Relaxed point defects in Sc2O3 (R-3c)

Each is one defect in a periodic cell, named by the atoms that it adds and removes. Nearby atoms may have rearranged, and its site needn't be the most stable one. Unless it was free, the lattice is the bulk crystal's, which may come from another functional.

V in place of one Sc atom (O48Sc31V, charge -4, atomic moments summing to 1.9 μB), relaxed in r2SCAN:
80
Lattice="-5.3327 -9.2364 0 -10.6653 0 0 -5.3327 -3.0788 -9.4811" pbc="T T T"
Sc -10.663 -9.262 -9.157
Sc -16.004 -9.237 -9.18
Sc -13.362 -4.606 -9.159
Sc -7.981 -4.599 -9.159
O -14.93 -10.771 -8.298
O -9.582 -10.774 -8.318
O -17.86 -9.398 -8.301
O -12.536 -9.387 -8.305
O -9.86 -7.551 -8.29
O -15.2 -7.545 -8.294
O -12.268 -6.161 -8.296
O -6.931 -6.165 -8.301
O -15.202 -4.789 -8.313
O -9.858 -4.774 -8.294
O -12.521 -2.926 -8.301
O -7.212 -2.915 -8.304
Sc -13.348 -7.706 -7.415
Sc -7.988 -7.713 -7.418
Sc -10.665 -3.07 -7.415
V -5.331 -3.081 -7.337
Sc -18.719 -10.813 -6.823
Sc -13.268 -10.807 -6.818
Sc -10.66 -6.155 -6.81
Sc -15.997 -6.085 -6.819
O -16.815 -10.931 -5.94
O -11.424 -10.899 -5.936
O -14.12 -9.1 -5.925
O -8.79 -9.086 -5.925
O -17.056 -7.682 -5.929
O -11.733 -7.692 -5.925
O -14.141 -6.319 -5.934
O -8.803 -6.322 -5.929
O -11.455 -4.467 -5.92
O -6.182 -4.446 -5.927
O -14.387 -3.136 -5.931
O -9.066 -3.071 -5.921
Sc -15.99 -9.245 -5.064
Sc -10.647 -9.228 -5.035
Sc -13.316 -4.64 -5.036
Sc -8.012 -4.623 -5.035
Sc -5.329 -3.074 -4.478
Sc -13.333 -7.701 -4.435
Sc -7.985 -7.689 -4.436
Sc -10.674 -3.061 -4.438
O -12.254 -9.235 -3.553
O -6.92 -9.233 -3.556
O -15.192 -7.857 -3.567
O -9.846 -7.855 -3.558
O -4.26 -4.619 -3.558
O -12.529 -3.239 -3.563
O -7.189 -3.236 -3.568
O -4.522 -1.386 -3.555
O -12.526 -6.015 -3.54
O -7.191 -5.999 -3.545
O -9.601 -4.605 -3.547
O -9.859 -1.382 -3.547
Sc -10.661 -6.166 -2.672
Sc -5.328 -6.162 -2.677
Sc -7.992 -1.552 -2.677
Sc -2.665 -1.546 -2.677
Sc -15.993 -9.231 -2.062
Sc -10.665 -9.236 -2.063
Sc -13.333 -4.611 -2.066
Sc -7.991 -4.611 -2.062
O -14.125 -9.394 -1.202
O -8.802 -9.393 -1.191
O -11.463 -7.54 -1.177
O -6.139 -7.534 -1.186
O -14.403 -6.16 -1.187
O -9.068 -6.159 -1.186
O -11.47 -4.774 -1.189
O -6.131 -4.773 -1.192
O -8.798 -2.922 -1.176
O -3.469 -2.918 -1.179
O -11.737 -1.549 -1.194
O -6.4 -1.549 -1.187
Sc -13.333 -7.704 -0.312
Sc -7.993 -7.709 -0.31
Sc -10.657 -3.082 -0.314
Sc -5.328 -3.085 -0.305

V in place of one Sc atom (O48Sc31V, charge -1, atomic moments summing to 2.7 μB), loosely relaxed in r2SCAN:
80
Lattice="-5.3327 -9.2364 0 -10.6653 0 0 -5.3327 -3.0788 -9.4811" pbc="T T T"
Sc -15.996 -9.238 -9.164
Sc -10.66 -9.272 -9.141
Sc -13.359 -4.606 -9.14
Sc -7.971 -4.6 -9.14
O -14.927 -10.774 -8.303
O -9.573 -10.771 -8.315
O -17.861 -9.395 -8.303
O -12.542 -9.387 -8.303
O -15.201 -7.543 -8.303
O -9.866 -7.547 -8.292
O -12.263 -6.158 -8.293
O -6.927 -6.172 -8.304
O -15.201 -4.798 -8.315
O -9.862 -4.774 -8.292
O -12.518 -2.918 -8.305
O -7.214 -2.91 -8.315
Sc -13.345 -7.702 -7.427
Sc -7.986 -7.709 -7.428
Sc -10.657 -3.065 -7.426
V -5.329 -3.08 -7.34
Sc -18.728 -10.818 -6.816
Sc -13.262 -10.815 -6.815
Sc -10.662 -6.159 -6.798
Sc -15.998 -6.081 -6.813
O -16.809 -10.936 -5.931
O -11.418 -10.898 -5.925
O -14.116 -9.093 -5.931
O -8.784 -9.084 -5.923
O -17.061 -7.683 -5.93
O -11.737 -7.687 -5.919
O -14.134 -6.323 -5.921
O -8.801 -6.324 -5.92
O -11.451 -4.464 -5.921
O -6.182 -4.442 -5.925
O -14.388 -3.135 -5.925
O -9.069 -3.069 -5.92
Sc -15.994 -9.237 -5.087
Sc -10.651 -9.225 -5.057
Sc -13.323 -4.634 -5.055
Sc -8.013 -4.616 -5.056
Sc -5.329 -3.081 -4.47
Sc -13.337 -7.713 -4.422
Sc -7.984 -7.699 -4.423
Sc -10.672 -3.068 -4.423
O -12.253 -9.238 -3.554
O -6.921 -9.241 -3.558
O -15.203 -7.859 -3.556
O -7.203 -5.998 -3.553
O -9.6 -4.611 -3.551
O -4.261 -4.623 -3.556
O -12.533 -3.242 -3.553
O -7.199 -3.237 -3.554
O -9.866 -1.378 -3.556
O -4.532 -1.382 -3.555
O -9.854 -7.853 -3.55
O -12.535 -6.013 -3.549
Sc -10.662 -6.159 -2.688
Sc -5.331 -6.154 -2.688
Sc -7.991 -1.544 -2.69
Sc -2.669 -1.545 -2.689
Sc -15.996 -9.237 -2.042
Sc -10.663 -9.244 -2.045
Sc -13.335 -4.615 -2.046
Sc -7.993 -4.617 -2.045
O -14.118 -9.396 -1.199
O -8.795 -9.4 -1.189
O -11.457 -7.542 -1.19
O -6.133 -7.533 -1.199
O -14.404 -6.156 -1.189
O -9.069 -6.155 -1.189
O -11.464 -4.781 -1.19
O -6.128 -4.775 -1.186
O -8.79 -2.919 -1.19
O -3.464 -2.923 -1.186
O -11.739 -1.547 -1.198
O -6.4 -1.543 -1.186
Sc -13.336 -7.698 -0.32
Sc -7.993 -7.705 -0.319
Sc -10.659 -3.074 -0.321
Sc -5.329 -3.08 -0.317

V in place of one Sc atom (O114Sc75V, charge +2), relaxed in r2SCAN:
190
Lattice="0 0 -14.2216 7.999 10.7758 4.7405 13.3316 -1.5394 -4.7405" pbc="T T T"
O 14.216 -0.21 -17.689
Sc 10.675 0.029 -16.255
O 12.602 -0.203 -15.483
O 7.223 -0.154 -15.422
O 9.874 1.688 -15.409
O 15.192 1.674 -15.434
O 12.258 3.068 -15.418
O 15.199 4.451 -15.413
Sc 7.994 1.548 -14.537
Sc 13.344 1.548 -14.546
Sc 15.985 6.151 -14.543
Sc 10.673 3.08 -13.897
Sc 16.004 3.074 -13.906
Sc 18.659 7.66 -13.925
O 14.137 0.154 -13.058
O 11.744 1.515 -13.067
O 3.386 2.88 -13.055
O 14.127 2.915 -13.055
O 3.445 0.174 -13.04
O 8.792 0.164 -13.039
O 6.397 1.549 -13.035
O 8.802 2.922 -13.035
O 11.459 4.778 -13.031
O 16.797 4.771 -13.043
O 14.41 6.159 -13.038
O 16.818 7.534 -13.038
O 19.738 9.339 -12.947
Sc 5.344 -0.001 -12.174
Sc 10.661 0.002 -12.171
Sc 8.002 4.616 -12.177
Sc 13.333 4.616 -12.174
Sc 16.009 9.225 -12.178
V 0.001 0.002 -12.147
Sc 2.687 1.519 -11.514
Sc 8.002 1.543 -11.526
Sc 13.334 1.536 -11.535
Sc 5.313 6.147 -11.545
Sc 10.668 6.167 -11.524
Sc 15.999 6.151 -11.53
O 1.521 -0.034 -10.743
O 6.92 0.004 -10.667
O 12.262 0.001 -10.67
O 4.524 1.383 -10.669
O 9.871 1.385 -10.668
O 15.2 1.38 -10.668
O 7.212 3.248 -10.657
O 12.536 3.234 -10.673
O 4.254 4.6 -10.681
O 9.59 4.635 -10.655
O 14.928 4.615 -10.666
O 7.188 6 -10.672
O 12.538 6.002 -10.665
O 17.878 6.004 -10.677
O 15.21 7.859 -10.672
O 17.619 9.242 -10.693
O 9.85 7.877 -10.635
O 12.251 9.248 -10.646
Sc 7.96 7.658 -9.852
Sc 5.342 3.081 -9.796
Sc 10.668 3.083 -9.809
Sc 16 3.075 -9.799
Sc 13.345 7.69 -9.802
Sc 18.652 7.703 -9.806
Sc 5.329 -0.006 -9.157
Sc 10.668 0.003 -9.162
Sc 8.009 4.623 -9.154
Sc 13.335 4.618 -9.162
Sc 16 9.245 -9.166
Sc 10.701 9.252 -9.185
Sc 0 0.001 -9.15
O 3.439 -0.151 -8.326
O 8.805 -0.16 -8.286
O 14.133 -0.163 -8.288
O 6.128 1.694 -8.295
O 11.463 1.704 -8.292
O 3.744 3.081 -8.298
O 9.07 3.09 -8.293
O 14.401 3.076 -8.285
O 6.142 4.462 -8.294
O 11.462 4.468 -8.297
O 16.797 4.457 -8.29
O 14.125 6.322 -8.297
O 8.799 6.405 -8.315
O 6.426 7.707 -8.299
O 11.73 7.72 -8.297
O 17.076 7.699 -8.314
O 14.134 9.083 -8.303
O 19.462 9.089 -8.317
O 8.707 9.347 -8.207
Sc 2.67 1.543 -7.43
Sc 7.995 1.539 -7.437
Sc 13.331 1.534 -7.443
Sc 5.326 6.149 -7.433
Sc 10.67 6.174 -7.438
Sc 16 6.161 -7.434
Sc 5.334 3.075 -6.785
Sc 10.666 3.103 -6.805
Sc 15.99 3.078 -6.783
Sc 7.97 7.692 -6.773
Sc 13.337 7.702 -6.79
Sc 18.667 7.702 -6.795
O 9.851 7.56 -5.953
O 7.207 9.476 -6.001
O 1.868 0.157 -5.93
O 7.217 0.154 -5.915
O 12.537 0.158 -5.912
O 4.263 1.536 -5.927
O 14.917 1.515 -5.895
O 9.6 1.552 -5.932
O 7.205 2.908 -5.916
O 12.53 2.908 -5.905
O 4.542 4.782 -5.926
O 9.855 4.794 -5.941
O 15.198 4.779 -5.925
O 6.934 6.169 -5.928
O 12.252 6.165 -5.932
O 17.595 6.162 -5.932
O 15.203 7.543 -5.925
O 12.525 9.403 -5.937
O 17.869 9.396 -5.927
Sc 0 0.001 -5.062
Sc 5.334 -0.004 -5.069
Sc 10.651 0.054 -5.112
Sc 7.995 4.61 -5.056
Sc 13.332 4.634 -5.062
Sc 10.667 9.223 -5.066
Sc 16.001 9.241 -5.059
Sc 2.667 1.537 -4.422
Sc 7.998 1.529 -4.413
Sc 13.301 1.565 -4.444
Sc 5.328 6.165 -4.416
Sc 10.657 6.156 -4.425
Sc 15.997 6.162 -4.421
O 3.743 -0.002 -3.552
O 9.146 -0.047 -3.574
O 6.14 1.377 -3.553
O 11.46 1.358 -3.558
O 8.792 3.227 -3.554
O 14.113 3.221 -3.557
O 6.402 4.623 -3.554
O 11.731 4.62 -3.562
O 17.063 4.615 -3.556
O 8.795 5.994 -3.557
O 14.126 5.994 -3.556
O 6.148 7.874 -3.585
O 11.458 7.861 -3.574
O 9.063 9.232 -3.577
O 3.457 3.232 -3.546
O 16.799 7.856 -3.545
O 14.406 9.24 -3.55
O 19.738 9.243 -3.547
Sc 5.334 3.083 -2.696
Sc 10.661 3.09 -2.693
Sc 15.982 3.076 -2.697
Sc 8 7.693 -2.69
Sc 13.329 7.699 -2.694
Sc 18.67 7.7 -2.702
Sc 5.353 -0.011 -2.064
Sc 10.661 9.238 -2.054
Sc 0 0.001 -2.046
Sc 7.995 4.62 -2.045
Sc 13.325 4.621 -2.049
Sc 16.004 9.231 -2.043
O 1.867 -0.159 -1.171
O 4.542 1.687 -1.191
O 6.914 3.084 -1.176
O 4.523 4.45 -1.174
O 9.869 4.452 -1.185
O 7.197 6.318 -1.187
O 12.529 6.317 -1.185
O 17.88 6.319 -1.165
O 9.593 7.7 -1.187
O 14.926 7.695 -1.184
O 7.201 9.081 -1.189
O 12.531 9.079 -1.192
O 17.894 9.084 -1.154
Sc 2.72 1.527 -0.372
Sc 5.328 6.159 -0.328
Sc 10.66 6.159 -0.318
Sc 5.324 3.086 0.327
Sc 7.995 7.699 0.319
Sc 13.329 7.695 0.319
O 6.122 4.772 1.188
O 9.069 6.167 1.194
O 6.126 7.537 1.189
O 11.461 7.543 1.196
O 8.79 9.394 1.193
O 14.136 9.392 1.184
Sc 10.66 9.241 2.038
O 6.927 9.24 3.569

V in place of one Sc atom (O114Sc75V, charge +1, atomic moments summing to 0.9 μB), relaxed in r2SCAN:
190
Lattice="0 0 -14.2216 7.999 10.7758 4.7405 13.3316 -1.5394 -4.7405" pbc="T T T"
O 14.325 -0.138 -17.743
Sc 10.687 0.024 -16.253
O 12.599 -0.171 -15.469
O 7.221 -0.153 -15.416
O 9.877 1.691 -15.407
O 15.206 1.687 -15.417
O 12.263 3.076 -15.413
O 15.203 4.456 -15.409
Sc 7.998 1.546 -14.538
Sc 13.348 1.552 -14.547
Sc 15.995 6.153 -14.54
Sc 13.325 -1.533 -13.897
Sc 10.675 3.081 -13.899
Sc 16.006 3.079 -13.901
Sc 18.672 7.67 -13.917
O 14.139 0.154 -13.055
O 11.745 1.524 -13.057
O 3.47 0.163 -13.043
O 8.796 0.162 -13.038
O 6.403 1.546 -13.036
O 3.419 2.899 -13.046
O 8.804 2.922 -13.036
O 14.133 2.921 -13.044
O 11.467 4.777 -13.034
O 16.799 4.776 -13.036
O 14.413 6.164 -13.036
O 16.819 7.539 -13.035
O 19.716 9.351 -12.963
Sc 5.337 0.003 -12.172
Sc 10.664 0.005 -12.169
Sc 8.004 4.619 -12.176
Sc 13.337 4.621 -12.171
Sc 16.011 9.234 -12.175
V 21.305 9.216 -12.114
Sc 2.645 1.522 -11.549
Sc 8.001 1.543 -11.529
Sc 13.335 1.539 -11.536
Sc 5.329 6.155 -11.534
Sc 10.669 6.163 -11.527
Sc 16.001 6.155 -11.527
O 1.51 -0.046 -10.755
O 6.924 0.005 -10.663
O 12.266 0.001 -10.67
O 4.514 1.378 -10.671
O 9.871 1.386 -10.667
O 15.201 1.382 -10.668
O 7.205 3.245 -10.664
O 12.539 3.236 -10.672
O 4.262 4.612 -10.671
O 9.595 4.625 -10.664
O 14.932 4.616 -10.664
O 7.203 6.007 -10.671
O 12.539 6.003 -10.664
O 17.873 6.002 -10.67
O 15.211 7.861 -10.67
O 12.259 9.242 -10.658
O 17.618 9.242 -10.686
O 9.864 7.865 -10.649
Sc 5.333 3.073 -9.805
Sc 10.67 3.082 -9.805
Sc 16.004 3.076 -9.797
Sc 7.989 7.692 -9.819
Sc 13.336 7.703 -9.801
Sc 18.657 7.7 -9.805
Sc 5.326 -0.003 -9.163
Sc 10.672 0.003 -9.162
Sc 8.006 4.626 -9.16
Sc 13.339 4.619 -9.161
Sc 16.001 9.242 -9.164
Sc 10.658 9.254 -9.155
O 3.441 -0.151 -8.322
O 8.808 -0.158 -8.288
O 14.135 -0.158 -8.289
O 6.128 1.694 -8.298
O 11.466 1.702 -8.293
O 3.745 3.082 -8.295
O 9.072 3.086 -8.295
O 14.406 3.078 -8.287
O 6.139 4.46 -8.297
O 11.469 4.464 -8.297
O 16.801 4.459 -8.291
O 14.129 6.32 -8.295
O 8.803 6.364 -8.308
O 6.412 7.697 -8.301
O 11.735 7.712 -8.294
O 17.076 7.699 -8.307
O 14.138 9.082 -8.296
O 19.462 9.089 -8.311
O 8.748 9.217 -8.26
Sc 2.671 1.544 -7.431
Sc 7.997 1.541 -7.439
Sc 13.333 1.539 -7.425
Sc 5.336 6.153 -7.431
Sc 10.672 6.166 -7.437
Sc 16.001 6.16 -7.431
Sc 5.338 3.079 -6.79
Sc 10.675 3.095 -6.797
Sc 15.996 3.075 -6.783
Sc 7.997 7.716 -6.8
Sc 13.338 7.698 -6.789
Sc 18.669 7.701 -6.794
O 7.2 9.45 -5.983
O 1.87 0.158 -5.929
O 7.216 0.158 -5.918
O 12.539 0.156 -5.919
O 4.266 1.538 -5.928
O 9.6 1.548 -5.932
O 14.924 1.525 -5.902
O 7.21 2.912 -5.921
O 12.532 2.905 -5.908
O 4.543 4.779 -5.924
O 9.865 4.787 -5.933
O 15.203 4.776 -5.922
O 6.938 6.171 -5.931
O 12.262 6.157 -5.93
O 17.598 6.162 -5.929
O 9.865 7.548 -5.941
O 15.206 7.544 -5.923
O 12.528 9.396 -5.931
O 17.869 9.395 -5.927
Sc 0.004 0.001 -5.057
Sc 5.337 0 -5.063
Sc 10.664 0.05 -5.098
Sc 7.999 4.619 -5.063
Sc 13.333 4.61 -5.06
Sc 10.663 9.228 -5.068
Sc 16.001 9.243 -5.056
Sc 2.669 1.537 -4.419
Sc 8.003 1.532 -4.414
Sc 13.337 1.509 -4.402
Sc 5.336 6.163 -4.42
Sc 10.667 6.157 -4.426
Sc 15.998 6.161 -4.42
O 3.748 -0.001 -3.555
O 9.138 -0.036 -3.569
O 6.143 1.379 -3.551
O 11.462 1.363 -3.555
O 3.464 3.234 -3.551
O 8.8 3.229 -3.556
O 6.407 4.621 -3.557
O 11.737 4.621 -3.557
O 17.069 4.621 -3.553
O 8.801 5.997 -3.558
O 14.131 5.994 -3.554
O 6.144 7.869 -3.575
O 11.463 7.863 -3.57
O 9.063 9.238 -3.575
O 19.739 9.241 -3.551
O 14.123 3.22 -3.549
O 16.8 7.857 -3.545
O 14.406 9.242 -3.55
Sc 5.336 3.081 -2.693
Sc 10.669 3.086 -2.695
Sc 15.997 3.078 -2.693
Sc 8.002 7.696 -2.693
Sc 13.334 7.698 -2.693
Sc 18.673 7.7 -2.697
Sc 5.344 -0.007 -2.051
Sc 8 4.62 -2.05
Sc 10.665 9.241 -2.057
Sc 0.006 -0.001 -2.043
Sc 13.332 4.623 -2.049
Sc 16.008 9.236 -2.043
O 1.878 -0.163 -1.194
O 4.538 1.693 -1.189
O 6.923 3.082 -1.181
O 4.534 4.457 -1.179
O 9.872 4.454 -1.187
O 7.201 6.317 -1.188
O 12.534 6.319 -1.186
O 17.878 6.323 -1.17
O 9.598 7.701 -1.191
O 14.932 7.698 -1.183
O 7.205 9.083 -1.189
O 12.535 9.082 -1.192
O 17.893 9.087 -1.158
Sc 2.682 1.519 -0.34
Sc 5.333 6.16 -0.322
Sc 10.666 6.159 -0.32
Sc 5.322 3.079 0.324
Sc 8.001 7.701 0.318
Sc 13.333 7.698 0.32
O 6.126 4.773 1.188
O 9.073 6.162 1.186
O 6.132 7.539 1.187
O 11.466 7.539 1.189
O 8.797 9.393 1.189
O 14.139 9.394 1.181
Sc 10.669 9.239 2.05
O 6.926 9.237 3.557

Sr in place of one Sc atom (O48Sc31Sr, charge +3, atomic moments summing to 1.7 μB), loosely relaxed in r2SCAN:
80
Lattice="-5.3327 -9.2364 0 -10.6653 0 0 -5.3327 -3.0788 -9.4811" pbc="T T T"
Sc -15.996 -9.208 -9.193
Sc -10.653 -9.207 -9.173
Sc -8.141 -4.674 -9.249
Sc -13.107 -4.568 -9.172
O -9.43 -10.565 -8.337
O -12.525 -9.449 -8.287
O -17.788 -9.313 -8.294
O -9.834 -7.502 -8.342
O -15.223 -7.395 -8.331
O -12.263 -6.215 -8.318
O -6.831 -6.002 -8.272
O -9.954 -4.813 -8.336
O -7.823 -2.856 -8.287
O -12.426 -2.843 -8.341
O -14.908 -10.751 -8.243
Sr -5.521 -3.112 -7.943
Sc -13.331 -7.736 -7.496
Sc -8.012 -7.652 -7.448
Sc -10.613 -3.127 -7.381
O -14.239 -4.441 -7.087
Sc -18.577 -10.673 -6.901
Sc -10.679 -6.203 -6.812
Sc -13.339 -10.713 -6.658
Sc -16.105 -6.226 -6.678
O -14.351 -3.283 -6.21
O -8.774 -9.067 -5.957
O -16.782 -10.936 -5.925
O -11.466 -10.941 -5.935
O -14.186 -9.008 -5.928
O -17.101 -7.719 -5.901
O -11.77 -7.729 -5.947
O -14.173 -6.413 -5.921
O -8.807 -6.329 -5.949
O -11.424 -4.49 -5.917
O -6.19 -4.526 -5.885
O -9.081 -3.049 -5.857
Sc -10.638 -9.268 -5.115
Sc -16.031 -9.251 -5.027
Sc -13.231 -4.719 -5.029
Sc -8.055 -4.645 -5.05
Sc -5.445 -3.125 -4.498
Sc -13.302 -7.777 -4.383
Sc -8.027 -7.708 -4.415
Sc -10.664 -3.068 -4.406
O -4.519 -1.433 -3.656
O -9.899 -7.875 -3.581
O -12.535 -6.033 -3.577
O -4.27 -4.64 -3.639
O -12.565 -3.25 -3.598
O -12.279 -9.29 -3.545
O -6.932 -9.232 -3.539
O -15.191 -7.866 -3.541
O -7.253 -6.023 -3.517
O -9.613 -4.594 -3.515
O -7.22 -3.235 -3.53
O -9.884 -1.378 -3.518
Sc -2.705 -1.532 -2.757
Sc -10.658 -6.174 -2.722
Sc -5.348 -6.152 -2.725
Sc -8.034 -1.567 -2.658
Sc -16.002 -9.233 -2.057
Sc -10.674 -9.231 -2.092
Sc -13.391 -4.634 -2.109
Sc -8.017 -4.593 -2.041
O -8.813 -9.398 -1.271
O -14.427 -6.148 -1.251
O -11.425 -7.526 -1.196
O -9.099 -6.106 -1.173
O -11.521 -4.807 -1.211
O -6.146 -4.809 -1.208
O -3.472 -2.926 -1.23
O -6.399 -1.547 -1.188
O -6.11 -7.604 -1.083
O -8.817 -2.881 -1.099
O -14.202 -9.433 -1.016
O -11.706 -1.449 -1.022
Sc -8.022 -7.65 -0.428
Sc -13.33 -7.649 -0.366
Sc -10.74 -3.178 -0.445
Sc -5.342 -3.137 -0.368

Sr in place of one Sc atom (O48Sc31Sr, charge +2, atomic moments summing to 0.9 μB), loosely relaxed in r2SCAN:
80
Lattice="-5.3327 -9.2364 0 -10.6653 0 0 -5.3327 -3.0788 -9.4811" pbc="T T T"
Sc -15.994 -9.204 -9.18
Sc -10.675 -9.184 -9.191
Sc -8.114 -4.672 -9.23
Sc -13.118 -4.564 -9.144
O -12.424 -2.816 -8.361
O -9.424 -10.52 -8.343
O -12.522 -9.445 -8.283
O -17.805 -9.295 -8.303
O -9.828 -7.49 -8.35
O -15.206 -7.386 -8.322
O -12.262 -6.225 -8.318
O -6.816 -6.02 -8.264
O -9.955 -4.795 -8.344
O -7.706 -2.927 -8.293
O -14.975 -10.672 -8.246
Sr -5.455 -3.112 -7.993
Sc -13.34 -7.738 -7.443
Sc -8.003 -7.634 -7.449
Sc -10.601 -3.077 -7.42
O -14.265 -4.406 -7.134
Sc -18.571 -10.659 -6.9
Sc -10.68 -6.186 -6.819
Sc -13.339 -10.758 -6.72
Sc -16.048 -6.215 -6.657
O -14.333 -3.231 -6.222
O -8.775 -9.061 -5.953
O -16.788 -10.93 -5.921
O -11.465 -10.942 -5.945
O -14.159 -9.083 -5.905
O -17.084 -7.716 -5.897
O -11.748 -7.722 -5.944
O -14.166 -6.489 -5.86
O -8.806 -6.323 -5.949
O -11.444 -4.481 -5.945
O -6.184 -4.525 -5.878
O -9.095 -3.063 -5.878
Sc -10.651 -9.269 -5.119
Sc -13.283 -4.75 -5.109
Sc -8.05 -4.641 -5.057
Sc -16.01 -9.258 -5.027
Sc -5.445 -3.118 -4.516
Sc -13.318 -7.774 -4.387
Sc -8.021 -7.716 -4.414
Sc -10.694 -3.085 -4.427
O -4.282 -4.649 -3.657
O -4.524 -1.432 -3.655
O -9.896 -7.877 -3.582
O -12.531 -6.024 -3.601
O -12.591 -3.246 -3.626
O -12.278 -9.298 -3.533
O -6.94 -9.241 -3.539
O -15.196 -7.882 -3.516
O -7.255 -6.024 -3.523
O -9.614 -4.598 -3.527
O -7.219 -3.235 -3.535
O -9.899 -1.402 -3.51
Sc -2.716 -1.543 -2.753
Sc -10.667 -6.175 -2.727
Sc -5.351 -6.155 -2.735
Sc -8.041 -1.577 -2.661
Sc -13.386 -4.628 -2.15
Sc -16.02 -9.235 -2.055
Sc -10.681 -9.228 -2.094
Sc -8.022 -4.608 -2.04
O -8.824 -9.41 -1.26
O -14.432 -6.141 -1.272
O -11.44 -7.521 -1.212
O -9.102 -6.117 -1.178
O -11.523 -4.787 -1.24
O -6.139 -4.794 -1.221
O -3.469 -2.936 -1.242
O -6.409 -1.536 -1.179
O -6.134 -7.606 -1.069
O -8.811 -2.888 -1.104
O -14.223 -9.43 -0.989
O -11.706 -1.474 -1.043
Sc -8.064 -7.687 -0.354
Sc -13.336 -7.634 -0.38
Sc -10.735 -3.184 -0.438
Sc -5.329 -3.118 -0.373
